Relaxed structures from a DFT study of a free-standing (-111) film of 6 cation layers cut from monoclinic (P21/c) HfO2; bare, doped with 1 Be for Hf and 1 O vacancy per 44 Å² cell

They can include metastable forms, forms that only their symmetry keeps from distorting, and reference structures, such as a clean host or a free molecule. Many lattices were held, and may come from another functional. Learned potentials proposed many of the starting structures, and made any amorphous part.

A film (1 Be, 23 Hf and 47 O atoms), relaxed in r2SCAN+rVV10:
71
Lattice="6.6928 0 0 3.2212 6.5086 0 0 0 31.9" pbc="T T F"
O 8.462 4.335 7.017
O 5.505 3.487 7.457
O 0.278 0.145 7.574
O 3.362 2.321 7.936
Hf 3.523 4.43 7.908
Hf 5.348 1.544 8.178
O 7.203 6.466 8.184
Hf 7.109 4.413 8.448
Hf 2.058 0.835 8.467
O 7.298 2.277 8.959
O 5.117 5.362 9.168
O 2.338 4.523 9.51
O 5.102 1.838 10.138
O 2.341 1.113 10.517
O 6.85 4.2 10.747
Hf 7.055 2.035 11.059
O 3.397 6.502 11.192
Hf 5.339 5.572 11.292
Hf 8.792 4.941 11.491
O 4.041 4.037 11.628
Hf 3.831 2.019 11.764
O 7.295 6.355 12.055
O 1.873 2.915 12.269
O 5.757 2.142 12.629
O 5.13 6.017 13.304
O 9.031 5.209 13.675
O 3.601 1.797 13.893
Hf 7.056 6.117 14.195
O 6.861 4.091 14.321
Hf 2.105 3.21 14.459
Hf 5.57 2.533 14.629
O 7.504 1.65 14.754
Hf 3.84 6.132 14.881
O 4.08 3.948 15.194
O 5.336 0.531 15.406
O 5.773 6.241 15.786
O 1.906 3.616 16.441
O 5.815 2.811 16.816
O 3.603 5.911 17.025
Hf 3.849 3.728 17.329
O 3.65 1.7 17.491
Hf 5.584 0.807 17.598
Hf 2.353 0.135 17.776
O 7.509 5.763 17.9
Hf 7.3 3.738 18.027
O 0.864 1.549 18.345
O 5.336 4.649 18.549
O 2.551 3.857 18.896
O 5.41 1.161 19.605
O 2.59 0.426 19.992
O 7.064 3.505 20.15
Hf 7.306 1.323 20.487
O 3.682 5.812 20.653
Hf 5.596 4.915 20.794
Hf 2.363 4.264 20.869
O 4.282 3.347 20.996
Hf 4.083 1.337 21.167
O 7.582 5.633 21.446
O 2.061 2.305 21.702
O 6.038 1.49 22.125
O 5.456 5.062 22.836
O 2.69 4.534 23.033
O 3.672 0.955 23.123
Be 4.232 4.431 23.538
Hf 7.498 5.431 23.576
Hf 2.366 2.438 23.781
Hf 5.917 1.738 24.12
O 7.242 3.528 24.209
O 4.29 3.13 24.412
O 1.116 1.115 24.469
O 5.233 0.031 24.883

A film (1 Be, 23 Hf and 47 O atoms), relaxed in r2SCAN+rVV10:
71
Lattice="6.6928 0 0 3.2212 6.5086 0 0 0 32.1" pbc="T T F"
O 8.462 4.37 6.989
O 5.506 3.521 7.427
O 0.28 0.178 7.544
O 3.363 2.352 7.897
Hf 3.525 4.462 7.878
Hf 5.35 1.577 8.147
O 7.206 6.499 8.164
Hf 2.06 0.868 8.437
Hf 7.11 4.445 8.42
O 7.299 2.309 8.929
O 5.117 5.395 9.139
O 2.341 4.551 9.482
O 5.103 1.874 10.107
O 2.343 1.147 10.487
O 6.851 4.234 10.717
Hf 7.056 2.069 11.029
O 0.177 0.027 11.159
Hf 5.34 5.607 11.263
Hf 8.794 4.976 11.46
O 4.043 4.071 11.6
Hf 3.834 2.053 11.732
O 7.297 6.389 12.024
O 1.874 2.949 12.238
O 5.759 2.176 12.6
O 5.13 6.051 13.274
O 9.032 5.242 13.644
O 3.603 1.83 13.861
Hf 7.057 6.151 14.164
O 6.862 4.125 14.296
Hf 2.107 3.242 14.422
Hf 5.572 2.564 14.602
O 7.506 1.684 14.72
Hf 3.839 6.167 14.853
O 4.082 3.981 15.163
O 5.337 0.563 15.377
O 5.772 6.279 15.752
O 1.914 3.637 16.408
O 5.816 2.842 16.789
O 3.604 5.943 16.998
Hf 3.85 3.76 17.296
O 3.65 1.734 17.46
Hf 5.579 0.839 17.586
Hf 2.357 0.174 17.741
O 7.504 5.789 17.852
Hf 7.317 3.765 17.987
O 0.861 1.577 18.312
O 5.341 4.68 18.517
O 2.555 3.909 18.865
O 5.392 1.162 19.593
O 2.594 0.448 19.958
O 7.091 3.517 20.108
Hf 7.314 1.35 20.449
Hf 5.606 4.916 20.685
O 3.677 5.834 20.67
O 4.277 3.352 20.927
Hf 2.379 4.286 20.858
Hf 4.09 1.336 21.217
O 7.551 5.636 21.447
O 2.079 2.256 21.737
O 6.058 1.593 22.046
O 5.443 5.111 22.719
Be 1.887 2.967 23.15
O 2.552 4.384 23.053
O 3.954 0.959 23.265
Hf 7.343 5.459 23.682
Hf 5.717 1.831 24.027
O 7.306 3.121 23.972
Hf 4.257 5.047 24.33
O 9.335 6.447 24.648
O 4.482 3.182 24.817
O 5.995 5.618 25.111

A film (1 Be, 23 Hf and 47 O atoms), relaxed in r2SCAN+rVV10:
71
Lattice="6.6928 0 0 3.2212 6.5086 0 0 0 31.9" pbc="T T F"
O 8.463 4.368 6.999
O 5.505 3.523 7.441
O 0.28 0.182 7.555
O 3.363 2.361 7.928
Hf 3.524 4.468 7.891
Hf 5.348 1.58 8.161
O 7.201 6.503 8.158
Hf 2.059 0.871 8.45
Hf 7.11 4.45 8.429
O 7.299 2.313 8.944
O 5.117 5.399 9.151
O 2.336 4.571 9.492
O 5.104 1.863 10.122
O 2.343 1.145 10.501
O 6.851 4.235 10.729
Hf 7.055 2.069 11.043
O 0.178 0.028 11.188
Hf 5.341 5.605 11.274
Hf 8.794 4.973 11.475
O 4.039 4.069 11.597
Hf 3.832 2.054 11.748
O 7.298 6.388 12.042
O 1.873 2.949 12.253
O 5.756 2.192 12.612
O 5.135 6.025 13.289
O 9.033 5.231 13.663
O 3.603 1.827 13.875
Hf 7.057 6.145 14.179
O 6.866 4.123 14.338
Hf 2.106 3.235 14.451
Hf 5.572 2.561 14.616
O 7.5 1.673 14.714
Hf 3.844 6.159 14.864
O 4.083 3.971 15.192
O 5.337 0.559 15.388
O 5.77 6.304 15.763
O 1.918 3.584 16.443
O 5.818 2.821 16.81
O 3.61 5.925 17.004
Hf 3.849 3.742 17.329
O 3.66 1.722 17.547
Hf 5.591 0.814 17.576
Hf 2.357 0.143 17.764
O 7.5 5.766 17.821
Hf 7.308 3.751 18.027
O 0.869 1.553 18.346
O 5.341 4.663 18.549
O 2.546 3.953 18.893
O 5.435 1.045 19.592
O 2.58 0.392 19.982
O 7.072 3.468 20.135
Hf 7.306 1.319 20.489
Hf 5.603 4.879 20.802
O 3.706 5.814 20.81
O 4.285 3.312 20.881
Hf 2.388 4.239 20.896
Hf 4.098 1.31 21.118
O 7.564 5.557 21.453
O 2.101 2.292 21.713
O 5.98 1.561 22.068
O 5.441 5.041 22.861
O 3.743 0.864 23.078
O 2.705 4.601 23.088
Be 4.083 5.62 23.421
Hf 7.465 5.274 23.597
Hf 2.321 2.262 23.809
O 0.992 0.624 23.991
Hf 5.632 1.654 24.086
O 7.223 3.276 24.231
O 4.022 2.678 24.756
O 8.377 6.408 24.901

A film (1 Be, 23 Hf and 47 O atoms), relaxed in r2SCAN+rVV10:
71
Lattice="6.6928 0 0 3.2212 6.5086 0 0 0 31.9" pbc="T T F"
O 8.439 4.374 7.01
O 5.482 3.527 7.451
O 0.256 0.184 7.567
O 3.339 2.36 7.927
Hf 3.501 4.469 7.901
Hf 5.325 1.583 8.172
O 7.181 6.505 8.18
Hf 7.087 4.451 8.441
Hf 2.036 0.874 8.46
O 7.275 2.315 8.952
O 5.095 5.401 9.161
O 2.317 4.559 9.504
O 5.079 1.88 10.131
O 2.318 1.153 10.51
O 6.827 4.238 10.74
Hf 7.032 2.074 11.053
O 0.153 0.031 11.179
Hf 5.317 5.612 11.282
Hf 8.77 4.98 11.483
O 4.02 4.076 11.625
Hf 3.808 2.058 11.757
O 7.272 6.394 12.044
O 1.85 2.954 12.263
O 5.735 2.173 12.624
O 5.106 6.067 13.293
O 9.007 5.253 13.666
O 3.577 1.837 13.887
Hf 7.034 6.159 14.183
O 6.836 4.131 14.296
Hf 2.079 3.252 14.454
Hf 5.545 2.579 14.622
O 7.483 1.694 14.762
Hf 3.819 6.172 14.869
O 4.051 3.99 15.184
O 5.314 0.573 15.396
O 5.753 6.263 15.773
O 1.873 3.686 16.433
O 5.789 2.867 16.803
O 3.579 5.956 17.017
Hf 3.817 3.774 17.326
O 3.621 1.743 17.445
Hf 5.561 0.859 17.57
Hf 2.326 0.183 17.761
O 7.491 5.818 17.913
Hf 7.275 3.789 18.026
O 0.836 1.604 18.32
O 5.308 4.693 18.545
O 2.523 3.868 18.899
O 5.385 1.289 19.569
O 2.552 0.477 19.941
O 7.037 3.572 20.173
Hf 7.291 1.386 20.467
O 3.619 5.877 20.622
Hf 5.544 4.991 20.785
Hf 2.312 4.326 20.881
O 4.252 3.428 21.045
Hf 4.07 1.395 21.1
O 7.539 5.761 21.387
O 2.095 2.283 21.642
O 6.063 1.569 22.138
O 5.402 5.269 22.807
O 2.313 4.435 23.002
O 3.757 1.074 23.125
Hf 7.446 5.558 23.567
Hf 2.518 2.542 23.702
Be 5.184 4.303 23.988
Hf 5.905 1.766 24.152
O 4.3 3.159 24.499
O 6.643 3.929 24.457
O 1.138 1.539 24.588
O 5.292 0.068 24.89

A bulk crystal (BeO), relaxed in r2SCAN+rVV10 with the lattice free:
{"group": "P6_3mc", "cell": {"a": 2.691, "c": 4.37}, "sites": [["Be", "2b", "1/3", "2/3", 0.0011], ["O", "2b", "1/3", "2/3", 0.3789]]}

A film (1 Be, 23 Hf and 47 O atoms), relaxed in r2SCAN+rVV10:
71
Lattice="6.6928 0 0 3.2212 6.5086 0 0 0 32.3" pbc="T T F"
O 8.482 4.406 6.986
O 5.525 3.559 7.424
O 0.299 0.215 7.541
O 3.382 2.391 7.901
Hf 3.543 4.501 7.876
Hf 5.368 1.615 8.143
O 4.003 0.028 8.154
Hf 2.079 0.905 8.434
Hf 7.129 4.484 8.417
O 7.317 2.347 8.925
O 5.137 5.432 9.137
O 2.358 4.593 9.479
O 5.122 1.906 10.103
O 2.361 1.182 10.484
O 6.869 4.267 10.714
Hf 7.075 2.103 11.024
O 0.196 0.061 11.157
Hf 5.358 5.641 11.261
Hf 8.812 5.012 11.46
O 4.061 4.104 11.598
Hf 3.853 2.085 11.73
O 7.312 6.422 12.024
O 1.893 2.983 12.235
O 5.777 2.203 12.594
O 5.144 6.085 13.274
O 9.05 5.276 13.644
O 3.621 1.862 13.862
Hf 7.069 6.181 14.17
O 6.875 4.153 14.277
Hf 2.12 3.276 14.412
Hf 5.592 2.592 14.596
O 7.525 1.715 14.711
Hf 3.863 6.202 14.857
O 4.095 4.011 15.164
O 5.355 0.59 15.38
O 5.787 6.293 15.757
O 1.908 3.685 16.398
O 5.851 2.85 16.77
O 3.629 6.001 17.023
Hf 3.862 3.779 17.276
O 3.657 1.765 17.461
Hf 5.593 0.881 17.579
Hf 2.377 0.197 17.776
O 7.519 5.834 17.85
Hf 7.338 3.814 17.994
O 0.892 1.645 18.388
O 5.353 4.639 18.483
O 2.564 3.961 18.837
O 5.437 1.249 19.587
O 2.491 0.275 19.925
O 7.145 3.778 20.217
Hf 0.674 1.231 20.473
Hf 5.492 4.92 20.684
Be 4.864 1.915 20.832
O 4.257 3.304 20.816
Hf 2.42 4.097 20.868
O 3.559 5.792 20.87
O 2.046 2.21 21.632
O 5.894 1.662 21.971
O 5.763 4.996 22.675
O 2.319 4.42 22.944
O 1.019 0.694 23.643
O 3.856 0.717 23.587
Hf 2.372 2.247 23.594
Hf 5.762 1.567 23.955
Hf 4.115 5.216 24.134
Hf 7.253 5.211 24.163
O 4.189 3.091 24.312
O 7.28 3.068 24.41
O 9.017 6.13 24.902
O 5.67 5.338 25.314

A film (1 Be, 23 Hf and 47 O atoms), relaxed in r2SCAN+rVV10:
71
Lattice="6.6928 0 0 3.2212 6.5086 0 0 0 32" pbc="T T F"
O 8.465 4.448 7.017
O 5.504 3.61 7.461
O 0.28 0.276 7.571
Hf 3.523 4.562 7.913
O 3.363 2.46 7.98
O 3.97 0.086 8.144
Hf 5.347 1.669 8.182
Hf 7.109 4.544 8.445
Hf 2.058 0.959 8.469
O 7.3 2.404 8.968
O 5.117 5.49 9.17
O 9.018 4.701 9.505
O 5.11 1.917 10.145
O 2.344 1.221 10.524
O 6.853 4.321 10.747
Hf 7.056 2.152 11.065
O 0.186 0.117 11.258
Hf 5.343 5.685 11.297
Hf 8.797 5.052 11.499
O 4.03 4.145 11.571
Hf 3.831 2.137 11.77
O 7.303 6.467 12.081
O 1.873 3.032 12.275
O 5.747 2.323 12.621
O 5.152 6.013 13.326
O 9.036 5.28 13.702
O 3.61 1.895 13.894
Hf 7.059 6.206 14.212
Hf 2.102 3.289 14.496
O 6.877 4.194 14.459
O 7.487 1.716 14.625
Hf 5.585 2.607 14.634
Hf 3.857 6.224 14.89
O 4.095 4.018 15.239
O 5.342 0.613 15.426
O 5.767 6.492 15.776
O 1.925 3.477 16.508
O 5.854 2.77 16.828
O 3.626 5.979 17.01
Hf 3.884 3.74 17.326
Hf 5.611 0.81 17.613
O 7.505 5.774 17.704
Hf 2.379 0.13 17.813
O 3.733 1.759 17.83
Hf 7.279 3.8 18.104
O 5.377 4.673 18.383
O 0.818 1.57 18.497
O 2.565 4.131 18.865
O 5.526 0.61 19.747
O 2.597 0.381 19.987
O 7.186 3.634 20.293
Hf 0.744 1.157 20.55
O 4.369 3.295 20.741
Hf 2.573 4.226 20.816
Hf 4.097 1.296 20.997
Be 5.896 3.653 21.299
O 3.575 5.871 21.491
O 2.246 2.248 21.617
O 6.058 2.011 21.961
O 5.887 4.708 22.516
O 3.977 0.708 22.967
O 2.319 4.307 22.989
O 1.093 0.811 23.604
Hf 4.171 5.309 23.595
Hf 2.391 2.349 23.653
Hf 5.834 1.67 23.93
Hf 7.25 5.189 24.003
O 4.222 2.99 24.304
O 7.32 3.119 24.51
O 8.933 6.282 24.659
O 5.622 5.502 24.983

A film (1 Be, 23 Hf and 47 O atoms), relaxed in r2SCAN+rVV10:
71
Lattice="6.6928 0 0 3.2212 6.5086 0 0 0 32.3" pbc="T T F"
O 8.451 4.378 7.002
O 5.494 3.528 7.442
O 0.268 0.186 7.559
O 3.352 2.36 7.912
Hf 3.513 4.47 7.893
Hf 5.339 1.585 8.164
O 7.195 6.507 8.18
Hf 7.099 4.452 8.433
Hf 2.048 0.876 8.451
O 7.287 2.317 8.943
O 5.106 5.403 9.152
O 2.33 4.556 9.496
O 5.092 1.884 10.123
O 2.33 1.156 10.5
O 6.84 4.238 10.731
Hf 7.044 2.075 11.045
O 0.164 0.032 11.17
Hf 5.329 5.612 11.272
Hf 8.782 4.98 11.476
O 4.032 4.077 11.616
Hf 3.82 2.059 11.749
O 7.285 6.395 12.034
O 1.862 2.954 12.259
O 5.748 2.176 12.619
O 5.116 6.068 13.28
O 9.019 5.247 13.656
O 3.588 1.837 13.877
Hf 7.044 6.157 14.175
O 6.851 4.128 14.295
Hf 2.094 3.249 14.449
Hf 5.555 2.579 14.616
O 7.497 1.694 14.766
Hf 3.831 6.168 14.858
O 4.06 3.988 15.182
O 5.326 0.572 15.378
O 5.761 6.251 15.759
O 1.891 3.682 16.442
O 5.805 2.872 16.802
O 3.588 5.96 17.008
Hf 3.828 3.771 17.335
O 3.618 1.74 17.384
Hf 5.567 0.861 17.558
Hf 2.313 0.204 17.745
O 7.489 5.809 17.908
Hf 7.298 3.771 18.017
O 0.812 1.596 18.361
O 5.311 4.689 18.555
O 2.579 3.882 18.945
O 5.321 1.278 19.543
O 2.632 0.499 19.874
O 7.005 3.569 20.145
Be 4.159 0.672 20.313
Hf 7.21 1.398 20.568
Hf 5.715 5.114 20.708
O 3.732 5.773 20.725
Hf 2.206 4.374 20.913
O 7.591 5.866 21.122
O 2.144 2.38 21.533
O 5.919 1.822 21.997
O 5.6 4.911 22.686
O 2.483 4.447 22.948
O 3.851 0.77 23.524
Hf 2.423 2.299 23.545
O 1.055 0.732 23.6
Hf 5.772 1.649 23.929
Hf 7.259 5.285 24.095
Hf 4.119 5.254 24.182
O 7.326 3.146 24.328
O 4.194 3.11 24.404
O 9.004 6.189 24.865
O 5.745 5.408 25.298

A film (1 Be, 23 Hf and 47 O atoms), relaxed in r2SCAN+rVV10:
71
Lattice="6.6928 0 0 3.2212 6.5086 0 0 0 32.1" pbc="T T F"
O 8.44 4.36 6.996
O 5.483 3.511 7.431
O 0.258 0.163 7.549
O 3.34 2.336 7.889
Hf 3.503 4.449 7.884
Hf 5.327 1.565 8.151
O 7.186 6.486 8.177
Hf 2.037 0.857 8.439
Hf 7.088 4.431 8.426
O 7.275 2.297 8.93
O 5.095 5.383 9.145
O 2.324 4.526 9.491
O 5.075 1.878 10.107
O 2.321 1.138 10.487
O 6.829 4.225 10.721
Hf 7.034 2.059 11.033
O 0.153 0.014 11.153
Hf 5.319 5.6 11.26
Hf 8.77 4.963 11.468
O 4.026 4.069 11.626
Hf 3.807 2.048 11.737
O 7.272 6.384 12.026
O 1.851 2.938 12.243
O 5.735 2.147 12.596
O 5.109 6.079 13.275
O 9.007 5.248 13.65
O 3.576 1.844 13.879
Hf 7.037 6.159 14.167
O 6.845 4.129 14.259
Hf 2.072 3.246 14.464
Hf 5.54 2.596 14.593
O 7.471 1.684 14.75
Hf 3.817 6.166 14.829
O 4.047 4.023 15.16
O 5.306 0.552 15.38
O 5.778 6.241 15.783
O 1.933 3.547 16.458
O 5.744 2.877 16.695
O 3.535 5.983 16.999
Hf 3.926 3.801 17.299
Hf 5.691 1.072 17.478
O 3.701 1.599 17.502
Hf 2.228 0.192 17.744
Be 8.135 3.171 17.876
O 0.91 1.705 18.217
O 5.369 4.8 18.439
O 2.503 3.84 18.795
O 5.434 1.05 19.473
O 2.609 0.434 19.836
O 7.092 3.409 20.287
Hf 7.325 1.324 20.44
O 3.662 5.782 20.527
Hf 5.631 4.837 20.595
O 4.294 3.286 20.824
Hf 2.338 4.235 20.841
Hf 4.115 1.258 21.091
O 7.553 5.649 21.37
O 2.18 2.147 21.655
O 6.05 1.454 22.021
O 5.378 5.217 22.606
O 2.572 4.413 22.955
O 3.88 1.004 23.196
Hf 2.418 2.442 23.693
Hf 7.281 5.364 23.677
Hf 5.82 1.726 23.988
O 7.197 3.312 24.003
O 1.112 0.942 24.181
Hf 4.184 5.348 24.203
O 4.198 3.136 24.576
O 8.89 6.286 24.679
O 5.929 5.461 25.104

A film (1 Be, 23 Hf and 47 O atoms), relaxed in r2SCAN+rVV10:
71
Lattice="6.6928 0 0 3.2212 6.5086 0 0 0 32.1" pbc="T T F"
O 8.465 4.289 6.996
O 5.512 3.446 7.434
O 0.281 0.095 7.54
O 3.37 2.269 7.873
Hf 3.527 4.383 7.881
Hf 5.35 1.501 8.158
O 7.212 6.417 8.169
Hf 2.068 0.79 8.412
Hf 7.117 4.364 8.426
O 7.312 2.228 8.916
O 5.108 5.313 9.134
O 2.364 4.465 9.5
O 5.097 1.83 10.112
O 2.369 1.032 10.452
O 6.848 4.177 10.693
Hf 7.082 1.977 11.011
Hf 5.347 5.539 11.215
O 3.389 6.445 11.184
Hf 8.793 4.843 11.488
Hf 3.808 2.017 11.741
O 4.084 4.028 11.691
O 7.303 6.309 12.035
O 1.903 2.86 12.08
O 5.858 2.144 12.626
O 5.105 6.12 13.256
O 3.682 1.788 13.82
O 8.924 5.104 13.792
Hf 7.043 6.262 14.101
O 6.819 4.128 14.404
Hf 5.442 2.644 14.525
Be 8.313 3.96 14.767
Hf 3.848 5.956 14.805
O 5.653 0.701 15.234
O 4.199 4.061 15.216
O 2.476 0.026 15.65
O 1.917 3.594 16.249
O 5.837 2.798 16.73
O 3.613 5.901 16.973
Hf 3.837 3.71 17.245
O 3.687 1.707 17.45
Hf 5.621 0.827 17.497
O 7.512 5.766 17.612
Hf 2.362 0.149 17.663
Hf 7.336 3.748 17.879
O 0.888 1.565 18.239
O 5.381 4.652 18.43
O 2.533 3.904 18.791
O 5.43 1.113 19.501
O 2.614 0.406 19.854
O 7.096 3.481 20.051
Hf 0.653 1.309 20.359
O 3.673 5.8 20.533
Hf 5.604 4.885 20.622
Hf 2.36 4.261 20.821
O 4.294 3.318 20.864
Hf 4.122 1.284 21.063
O 7.547 5.628 21.377
O 2.142 2.214 21.603
O 6.067 1.52 21.98
O 5.378 5.244 22.616
O 2.585 4.456 22.95
O 3.877 1.033 23.158
Hf 2.424 2.478 23.655
Hf 7.288 5.401 23.677
Hf 5.83 1.767 23.945
O 7.206 3.35 23.984
O 1.12 0.975 24.142
Hf 4.181 5.383 24.209
O 4.203 3.162 24.55
O 8.893 6.334 24.665
O 5.931 5.498 25.104

A film (1 Be, 23 Hf and 47 O atoms), relaxed in r2SCAN+rVV10:
71
Lattice="6.6928 0 0 3.2212 6.5086 0 0 0 32.2" pbc="T T F"
O 8.369 4.51 7.013
O 5.39 3.719 7.465
O 6.865 0.444 7.57
Hf 3.413 4.716 7.918
O 3.809 0.247 7.99
Hf 5.235 1.794 8.222
O 3.267 2.658 8.22
Hf 6.991 4.704 8.419
Hf 1.941 1.112 8.499
O 7.176 2.544 9.034
O 5.012 5.638 9.157
O 8.859 5.086 9.443
O 5.031 1.852 10.216
O 2.23 1.282 10.56
O 6.749 4.446 10.702
Hf 6.887 2.27 11.138
O 3.873 4.207 11.319
Hf 5.242 5.763 11.295
O 0.142 0.253 11.53
Hf 8.696 5.155 11.452
Hf 3.715 2.222 11.798
O 4.024 0.033 12.121
O 1.739 3.166 12.232
O 5.562 2.692 12.723
O 5.191 5.507 13.35
O 9.056 5.244 13.611
O 3.1 1.703 13.746
Be 5.529 3.845 13.891
Hf 7.15 6.304 14.237
Hf 2.117 3.355 14.418
O 6.934 4.195 14.52
Hf 3.855 5.948 14.93
O 4.133 3.907 15.042
O 5.554 0.467 15.355
O 2.445 0.075 15.666
O 2.019 3.235 16.391
O 5.872 2.661 16.954
O 3.689 5.684 16.975
Hf 3.97 3.503 17.292
Hf 5.66 0.687 17.53
O 3.745 1.524 17.612
O 7.548 5.564 17.573
Hf 5.651 6.479 17.753
Hf 7.397 3.572 17.986
O 0.945 1.344 18.309
O 5.424 4.525 18.537
O 2.644 3.762 18.847
O 5.502 0.853 19.578
O 2.683 0.214 19.925
O 7.173 3.286 20.098
Hf 0.714 1.101 20.429
Hf 5.677 4.692 20.71
O 3.76 5.607 20.676
O 4.372 3.114 20.913
Hf 2.444 4.06 20.885
Hf 4.199 1.083 21.131
O 7.618 5.418 21.45
O 2.213 2.022 21.667
O 6.135 1.354 22.048
O 5.467 5 22.708
O 2.659 4.248 23.026
O 3.952 0.822 23.225
Hf 2.499 2.272 23.723
Hf 7.363 5.189 23.762
Hf 5.905 1.561 24.018
O 7.291 3.14 24.098
O 1.193 0.757 24.172
Hf 4.256 5.172 24.288
O 4.277 2.949 24.626
O 8.968 6.132 24.744
O 6.003 5.302 25.187
